Relaxed surfaces of Zr4N5 (C2/m)

Miller indices refer to the conventional cell with roughly a = 10.7 Å, b = 3.2 Å, c = 7.9 Å, beta = 119.5°. A slab's termination, or an adsorbate's site, needn't be the most stable one. Unless it was free, the lattice is the bulk crystal's, which may come from another functional.

A (201) slab (15 N and 12 Zr atoms), relaxed in RPBE:
27
Lattice="3.2463 0 0 1.6231 11.9994 0 0 0 23.5885" pbc="T T F"
N 3.246 0.912 7.552
Zr 3.246 11.649 8.009
N 1.623 9.934 8.062
Zr 3.246 8.52 8.554
N 1.623 6.86 8.707
Zr 3.246 5.311 9.028
Zr 3.246 2.071 9.231
N 1.623 3.734 9.193
N 1.623 0.67 9.848
N 3.246 8.677 10.599
N 3.246 5.603 11.119
Zr 1.623 7.25 11.099
Zr 1.623 4.031 11.654
N 3.246 2.455 11.794
Zr 1.623 0.879 11.935
Zr 3.246 9.659 12.49
N 1.623 11.306 12.469
N 1.623 8.232 12.989
N 1.623 4.24 13.741
N 1.623 1.176 14.395
Zr 3.246 2.839 14.358
Zr 1.623 11.598 14.561
N 3.246 10.049 14.882
Zr 1.623 8.389 15.034
N 3.246 6.975 15.527
Zr 1.623 5.26 15.579
N 3.246 3.998 16.037

A (201) slab with C added as an adsorbate (1 C, 30 N and 24 Zr atoms), relaxed in RPBE with the first 34 atoms held:
55
Lattice="6.4925 0 0 1.6231 11.9994 0 0 0 23.5885" pbc="T T F"
N 3.246 0.912 6.302
N 6.493 0.912 6.302
N 1.623 9.934 6.812
N 4.869 9.934 6.812
Zr 3.246 11.649 6.759
Zr 6.493 11.649 6.759
Zr 3.246 8.52 7.304
Zr 6.493 8.52 7.304
N 1.623 6.86 7.457
N 4.869 6.86 7.457
Zr 3.246 5.311 7.778
Zr 6.493 5.311 7.778
N 1.623 3.734 7.943
N 4.869 3.734 7.943
Zr 3.246 2.071 7.981
Zr 6.493 2.071 7.981
N 1.623 0.67 8.598
N 4.869 0.67 8.598
N 3.246 8.677 9.349
N 6.493 8.677 9.349
Zr 1.623 7.25 9.849
Zr 4.869 7.25 9.849
N 3.246 5.603 9.869
N 6.493 5.603 9.869
Zr 1.623 4.031 10.404
Zr 4.869 4.031 10.404
N 3.246 2.455 10.544
N 6.493 2.455 10.544
Zr 1.623 0.879 10.685
Zr 4.869 0.879 10.685
Zr 3.246 9.659 11.24
Zr 6.493 9.659 11.24
N 1.623 11.306 11.219
N 4.869 11.306 11.219
N 1.665 8.211 11.686
N 4.83 8.211 11.686
N 1.619 4.236 12.459
N 4.87 4.236 12.458
N 1.622 1.181 13.147
N 4.87 1.206 13.091
Zr 3.241 2.822 13.1
Zr 6.493 2.818 13.102
N 6.494 9.983 13.278
Zr 1.598 11.588 13.396
Zr 4.896 11.588 13.396
N 3.248 10.021 13.537
Zr 1.62 8.405 13.83
Zr 4.877 8.405 13.83
N 6.493 6.939 14.191
Zr 1.615 5.271 14.301
Zr 4.871 5.27 14.299
N 3.248 6.993 14.283
C 6.495 10.203 14.651
N 3.242 4.006 14.75
N 6.49 4.009 14.759

A (201) slab (30 N and 24 Zr atoms), relaxed in RPBE with the first 34 atoms held:
54
Lattice="6.4925 0 0 1.6231 11.9994 0 0 0 23.5885" pbc="T T F"
N 3.246 0.912 6.302
N 6.493 0.912 6.302
N 1.623 9.934 6.812
N 4.869 9.934 6.812
Zr 3.246 11.649 6.759
Zr 6.493 11.649 6.759
Zr 3.246 8.52 7.304
Zr 6.493 8.52 7.304
N 1.623 6.86 7.457
N 4.869 6.86 7.457
Zr 3.246 5.311 7.778
Zr 6.493 5.311 7.778
N 1.623 3.734 7.943
N 4.869 3.734 7.943
Zr 3.246 2.071 7.981
Zr 6.493 2.071 7.981
N 1.623 0.67 8.598
N 4.869 0.67 8.598
N 3.246 8.677 9.349
N 6.493 8.677 9.349
Zr 1.623 7.25 9.849
Zr 4.869 7.25 9.849
N 3.246 5.603 9.869
N 6.493 5.603 9.869
Zr 1.623 4.031 10.404
Zr 4.869 4.031 10.404
N 3.246 2.455 10.544
N 6.493 2.455 10.544
Zr 1.623 0.879 10.685
Zr 4.869 0.879 10.685
Zr 3.246 9.659 11.24
Zr 6.493 9.659 11.24
N 1.623 11.306 11.219
N 4.869 11.306 11.219
N 1.623 8.232 11.74
N 4.87 8.232 11.74
N 1.623 4.24 12.486
N 4.87 4.241 12.486
N 1.623 1.178 13.139
N 4.869 1.177 13.139
Zr 3.247 2.836 13.1
Zr 6.492 2.837 13.1
Zr 1.624 11.601 13.308
Zr 4.869 11.601 13.308
N 3.246 10.05 13.63
N 6.493 10.051 13.625
Zr 1.624 8.389 13.784
Zr 4.869 8.389 13.784
Zr 1.623 5.258 14.327
Zr 4.869 5.258 14.327
N 3.246 6.977 14.274
N 6.493 6.978 14.279
N 3.247 3.998 14.78
N 6.493 3.997 14.78
